Relaxed structures from a DFT study of SiHBr3 adsorbed on Si-terminated HfSi(210) (axes b < c < a)

They can include metastable forms and reference structures, such as a clean host or a free molecule. Learned potentials proposed many of the starting structures, and made any amorphous part.

A slab (Br3HHf24Si25), relaxed in rev-vdW-DF2 with the first 20 atoms held:
53
Lattice="11.48 0 0 -4.7718 9.3161 0 0 0 22.5" pbc="T T F"
Si 0.788 1.233 6
Si 4.815 4.577 6
Si -1.598 5.891 6
Si 2.429 9.235 6
Hf 9.566 1.217 6.156
Hf 3.223 2.393 6.156
Hf 7.18 5.875 6.156
Hf 0.837 7.051 6.156
Hf 6.514 2.595 6.669
Hf 0.172 3.771 6.669
Hf 4.129 7.253 6.669
Hf -2.214 8.428 6.669
Si 4.923 0.411 6.825
Si 8.95 3.754 6.825
Si 2.537 5.069 6.825
Si 6.564 8.412 6.825
Si 2.329 3.303 8.543
Si 7.395 4.618 8.543
Si -0.057 7.961 8.543
Si 5.009 9.276 8.543
Hf 0.743 1.105 8.747
Hf 2.301 9.272 8.75
Hf 4.69 4.617 8.756
Hf -1.647 5.771 8.761
Hf 4.032 1.333 9.24
Hf 9.182 2.483 9.232
Hf 1.641 6.002 9.234
Hf 6.792 7.142 9.232
Si 0.081 3.761 9.333
Si 4.062 7.188 9.349
Si 6.452 2.521 9.369
Si -2.312 8.43 9.415
Hf 2.247 3.377 11.162
Hf 7.389 4.532 11.173
Hf 4.991 9.183 11.175
Si -0.141 2.091 11.269
Si 4.979 3.36 11.33
Si -2.543 6.74 11.345
Hf -0.146 7.969 11.252
Si 2.566 7.991 11.345
Hf -0.789 4.747 11.605
Hf 4.336 5.902 11.613
Hf 6.802 1.268 11.693
Hf 1.506 0.08 11.88
Si 3.946 1.251 11.999
Si 9.101 2.555 12.034
Si 1.614 5.836 12.029
Si 6.635 7.136 12.02
Si 4.458 0.833 14.201
Br -0.22 7.871 14.329
Br 1.222 0.377 14.414
Br 6.731 1.359 14.497
H 3.875 1.416 15.445

A slab (Br3HHf24Si25), relaxed in rev-vdW-DF2 with the first 20 atoms held:
53
Lattice="11.48 0 0 -4.7718 9.3161 0 0 0 22.5" pbc="T T F"
Si 0.788 1.233 6
Si 4.815 4.577 6
Si -1.598 5.891 6
Si 2.429 9.235 6
Hf 9.566 1.217 6.156
Hf 3.223 2.393 6.156
Hf 7.18 5.875 6.156
Hf 0.837 7.051 6.156
Hf 6.514 2.595 6.669
Hf 0.172 3.771 6.669
Hf 4.129 7.253 6.669
Hf -2.214 8.428 6.669
Si 4.923 0.411 6.825
Si 8.95 3.754 6.825
Si 2.537 5.069 6.825
Si 6.564 8.412 6.825
Si 2.329 3.303 8.543
Si 7.395 4.618 8.543
Si -0.057 7.961 8.543
Si 5.009 9.276 8.543
Hf 4.69 4.607 8.743
Hf 0.738 1.116 8.775
Hf -1.635 5.769 8.759
Hf 2.297 9.261 8.757
Hf 4.022 1.353 9.218
Hf 9.19 2.481 9.243
Hf 1.642 5.997 9.245
Hf 6.791 7.149 9.221
Si 6.459 2.512 9.348
Si 4.068 7.172 9.348
Si 0.079 3.768 9.412
Si -2.31 8.437 9.392
Hf 2.262 3.338 11.184
Hf 7.393 4.511 11.18
Si -2.566 6.723 11.216
Hf -0.127 7.971 11.217
Hf 5.024 9.174 11.186
Si 4.984 3.327 11.323
Si 2.62 7.953 11.318
Si -0.11 2.063 11.392
Hf 6.756 1.227 11.624
Hf 4.393 5.885 11.613
Hf 1.629 0.051 11.802
Hf -0.794 4.795 11.816
Si 3.993 1.271 11.977
Si 9.056 2.487 12.027
Si 1.706 5.826 12.036
Si 6.673 7.154 12.024
H 0.211 8.608 13.037
Si -0.497 7.227 13.698
Br -1.383 4.959 14.454
Br -2.457 8.519 14.457
Br 0.876 7.429 15.485

A slab (Br3HHf24Si25), relaxed in rev-vdW-DF2 with the first 20 atoms held:
53
Lattice="11.48 0 0 -4.7718 9.3161 0 0 0 22.5" pbc="T T F"
Si 0.788 1.233 6
Si 4.815 4.577 6
Si -1.598 5.891 6
Si 2.429 9.235 6
Hf 9.566 1.217 6.156
Hf 3.223 2.393 6.156
Hf 7.18 5.875 6.156
Hf 0.837 7.051 6.156
Hf 6.514 2.595 6.669
Hf 0.172 3.771 6.669
Hf 4.129 7.253 6.669
Hf -2.214 8.428 6.669
Si 4.923 0.411 6.825
Si 8.95 3.754 6.825
Si 2.537 5.069 6.825
Si 6.564 8.412 6.825
Si 2.329 3.303 8.543
Si 7.395 4.618 8.543
Si -0.057 7.961 8.543
Si 5.009 9.276 8.543
Hf 2.303 9.274 8.737
Hf 0.747 1.099 8.75
Hf 4.694 4.607 8.76
Hf -1.641 5.761 8.757
Hf 4.015 1.338 9.244
Hf 9.185 2.483 9.238
Hf 1.639 6.002 9.218
Hf 6.792 7.137 9.24
Si 0.089 3.754 9.347
Si 4.069 7.18 9.345
Si 6.459 2.508 9.423
Si -2.313 8.407 9.37
Hf 2.25 3.384 11.225
Hf 7.395 4.527 11.187
Hf -0.135 7.947 11.159
Hf 5.02 9.185 11.176
Si -0.114 2.082 11.322
Si 4.989 3.342 11.333
Si -2.53 6.727 11.347
Si 2.582 7.987 11.279
Hf -0.78 4.753 11.617
Hf 4.356 5.902 11.614
Hf 1.564 0.051 11.715
Hf 6.809 1.225 11.875
Si 4.051 1.127 11.99
Si 9.12 2.569 12.024
Si 1.592 5.912 12.014
Si 6.646 7.155 12.037
Si 3.276 1.47 14.125
Br 6.927 0.892 14.41
Br 2.47 3.579 14.406
Br 1.406 0.126 14.503
H 4.112 1.153 15.317

A slab (Br3HHf24Si25), relaxed in rev-vdW-DF2 with the first 20 atoms held:
53
Lattice="11.48 0 0 -4.7718 9.3161 0 0 0 22.5" pbc="T T F"
Si 0.788 1.233 6
Si 4.815 4.577 6
Si -1.598 5.891 6
Si 2.429 9.235 6
Hf 9.566 1.217 6.156
Hf 3.223 2.393 6.156
Hf 7.18 5.875 6.156
Hf 0.837 7.051 6.156
Hf 6.514 2.595 6.669
Hf 0.172 3.771 6.669
Hf 4.129 7.253 6.669
Hf -2.214 8.428 6.669
Si 4.923 0.411 6.825
Si 8.95 3.754 6.825
Si 2.537 5.069 6.825
Si 6.564 8.412 6.825
Si 2.329 3.303 8.543
Si 7.395 4.618 8.543
Si -0.057 7.961 8.543
Si 5.009 9.276 8.543
Hf 0.754 1.105 8.737
Hf 4.684 4.616 8.746
Hf 2.3 9.267 8.738
Hf -1.647 5.771 8.761
Hf 4.029 1.34 9.222
Hf 9.19 2.489 9.234
Hf 1.642 6.016 9.22
Hf 6.791 7.139 9.224
Si 6.455 2.518 9.336
Si 4.064 7.181 9.343
Si 0.089 3.772 9.397
Si -2.312 8.428 9.41
Si -0.147 1.993 11.215
Hf 7.385 4.519 11.174
Hf -0.127 8.005 11.168
Hf 4.999 9.16 11.183
Si 4.963 3.311 11.297
Hf 2.227 3.356 11.335
Si -2.54 6.736 11.315
Si 2.587 8.014 11.334
Hf 6.759 1.258 11.614
Hf 4.34 5.891 11.611
Hf -0.789 4.771 11.715
Hf 1.599 0.061 11.901
Si 4.052 1.196 11.996
Si 1.614 5.964 11.982
Si 6.64 7.125 12.008
Si 9.085 2.505 12.059
Si 0.401 3.323 13.62
Br 2.58 3.564 14.441
Br -3.112 9.1 14.426
H -0.087 2.198 14.454
Br -0.88 5.141 14.558

A slab (Br3HHf24Si25), relaxed in rev-vdW-DF2 with the first 20 atoms held:
53
Lattice="11.48 0 0 -4.7718 9.3161 0 0 0 22.5" pbc="T T F"
Si 0.788 1.233 6
Si 4.815 4.577 6
Si -1.598 5.891 6
Si 2.429 9.235 6
Hf 9.566 1.217 6.156
Hf 3.223 2.393 6.156
Hf 7.18 5.875 6.156
Hf 0.837 7.051 6.156
Hf 6.514 2.595 6.669
Hf 0.172 3.771 6.669
Hf 4.129 7.253 6.669
Hf -2.214 8.428 6.669
Si 4.923 0.411 6.825
Si 8.95 3.754 6.825
Si 2.537 5.069 6.825
Si 6.564 8.412 6.825
Si 2.329 3.303 8.543
Si 7.395 4.618 8.543
Si -0.057 7.961 8.543
Si 5.009 9.276 8.543
Hf 4.693 4.618 8.735
Hf 0.738 1.108 8.76
Hf -1.646 5.769 8.761
Hf 2.308 9.267 8.751
Hf 4.022 1.335 9.218
Hf 9.183 2.487 9.246
Hf 1.641 5.998 9.22
Si 6.456 2.519 9.335
Si 0.076 3.762 9.342
Hf 6.784 7.158 9.285
Si 4.07 7.167 9.425
Si -2.313 8.422 9.368
Si 4.976 3.303 11.243
Hf 2.248 3.353 11.176
Hf 7.417 4.5 11.185
Hf -0.124 8.021 11.163
Si -0.139 2.104 11.301
Si -2.475 6.75 11.334
Hf 4.993 9.193 11.25
Si 2.575 7.974 11.352
Hf 6.753 1.244 11.614
Hf -0.803 4.737 11.622
Hf 1.613 0.117 11.713
Hf 4.303 5.824 11.88
Si 4.036 1.228 12.022
Si 9.049 2.562 12.042
Si 1.528 5.897 12.004
Si 6.695 7.059 12.024
H 9.74 0.25 13.259
Si 6.096 8.534 13.68
Br 4.174 4.944 14.268
Br 1.288 0.467 14.433
Br 5.316 8.002 15.708
